Relaxed structures: Pm-3m CuAu3(110) on Fdd2 Ba3P4(010)

6 cells of CuAu3(110) on 3 of Ba3P4(010), with [001] along [101]; the film is strained by +3.3% and −1.9% in the plane and −0.2% along its normal. The learned potential PET-MAD placed the film on the substrate, for up to three pairs of terminations. DFT then relaxed up to 6 Å on each side of the interface, with the rest of the substrate held and the rest of the film rigid, and the same atoms of each slab alone.

The strained slab of Pm-3m CuAu3(110) alone (90 Au and 30 Cu atoms), relaxed in r2SCAN+rVV10:
120
Lattice="3.0919 7.4118 0 -15.4596 7.4118 0 0 0 26.88" pbc="T T F"
Au -3.379 5.751 6.711
Au -8.525 8.21 6.718
Au -1.796 9.412 6.739
Au -13.67 10.675 6.719
Au -6.961 11.899 6.731
Au -12.119 14.371 6.731
Au -0.533 2.184 7.781
Au -5.687 4.652 7.782
Au 1.01 5.891 7.789
Au -10.841 7.124 7.785
Au -4.143 8.367 7.787
Au -9.297 10.836 7.784
Cu -3.103 3.433 7.906
Cu -8.25 5.893 7.903
Cu -1.539 7.09 7.899
Cu -13.404 8.357 7.904
Cu -6.703 9.577 7.903
Cu -11.852 12.05 7.902
Au -1.119 4.704 9.001
Au -6.275 7.18 8.993
Au 0.408 8.432 8.97
Au -11.43 9.651 8.99
Au -4.744 10.899 8.976
Au -9.894 13.367 8.982
Au 1.429 3.484 9.373
Au -3.722 5.955 9.369
Au 2.959 7.203 9.381
Au -8.879 8.43 9.373
Au -2.196 9.677 9.384
Au -7.345 12.139 9.38
Cu -0.568 2.198 10.621
Au -3.044 3.4 10.617
Cu -5.723 4.673 10.62
Au -8.198 5.873 10.614
Cu 0.978 5.893 10.623
Cu -10.873 7.136 10.62
Au -1.494 7.111 10.609
Au -13.349 8.341 10.615
Cu -4.173 8.361 10.624
Au -6.646 9.579 10.614
Cu -9.329 10.836 10.623
Au -11.802 12.051 10.613
Au -0.987 4.629 11.985
Au -6.141 7.098 11.983
Au 0.565 8.329 11.975
Au -11.293 9.569 11.982
Au -4.588 10.802 11.977
Au -9.743 13.272 11.979
Au -3.558 5.868 12.081
Au -8.711 8.337 12.083
Au -2.008 9.567 12.088
Au -13.864 10.807 12.083
Au -7.161 12.04 12.087
Au -12.315 14.511 12.087
Au -0.518 2.191 13.43
Cu -3.095 3.426 13.43
Au -5.671 4.661 13.43
Cu -8.248 5.896 13.43
Au 1.028 5.896 13.43
Au -10.824 7.132 13.43
Cu -1.549 7.132 13.43
Cu -13.401 8.367 13.43
Au -4.125 8.367 13.43
Cu -6.702 9.602 13.43
Au -9.278 10.838 13.43
Cu -11.855 12.073 13.43
Au -1.033 4.661 14.841
Au -3.61 5.896 14.841
Au -6.187 7.132 14.841
Au -8.763 8.367 14.841
Au 0.513 8.367 14.841
Au -11.34 9.602 14.841
Au -2.064 9.602 14.841
Au -13.916 10.838 14.841
Au -4.641 10.838 14.841
Au -7.217 12.073 14.841
Au -9.794 13.308 14.841
Au -12.37 14.544 14.841
Au -3.05 3.408 16.249
Au -8.204 5.879 16.249
Au -1.504 7.114 16.249
Au -13.357 8.349 16.249
Au -6.657 9.585 16.249
Au -11.811 12.055 16.249
Cu -0.582 2.198 16.251
Cu -5.735 4.669 16.251
Cu 0.964 5.904 16.251
Cu -10.888 7.14 16.251
Cu -4.189 8.375 16.251
Cu -9.342 10.845 16.251
Au 1.434 3.47 17.536
Au -3.719 5.941 17.536
Au 2.98 7.176 17.536
Au -8.872 8.411 17.536
Au -2.173 9.646 17.536
Au -7.326 12.117 17.536
Au -1.112 4.699 17.869
Au -6.265 7.17 17.869
Au 0.434 8.405 17.869
Au -11.418 9.64 17.869
Au -4.719 10.876 17.869
Au -9.873 13.346 17.869
Cu -3.093 3.413 18.972
Cu -8.246 5.884 18.972
Cu -1.547 7.119 18.972
Cu -13.399 8.354 18.972
Cu -6.7 9.59 18.972
Cu -11.853 12.06 18.972
Au -0.518 2.167 19.092
Au -5.671 4.637 19.092
Au 1.028 5.873 19.092
Au -10.825 7.108 19.092
Au -4.125 8.343 19.092
Au -9.279 10.814 19.092
Au -3.33 5.722 20.197
Au -8.483 8.192 20.197
Au -1.784 9.428 20.197
Au -13.636 10.663 20.197
Au -6.937 11.898 20.197
Au -12.09 14.369 20.197
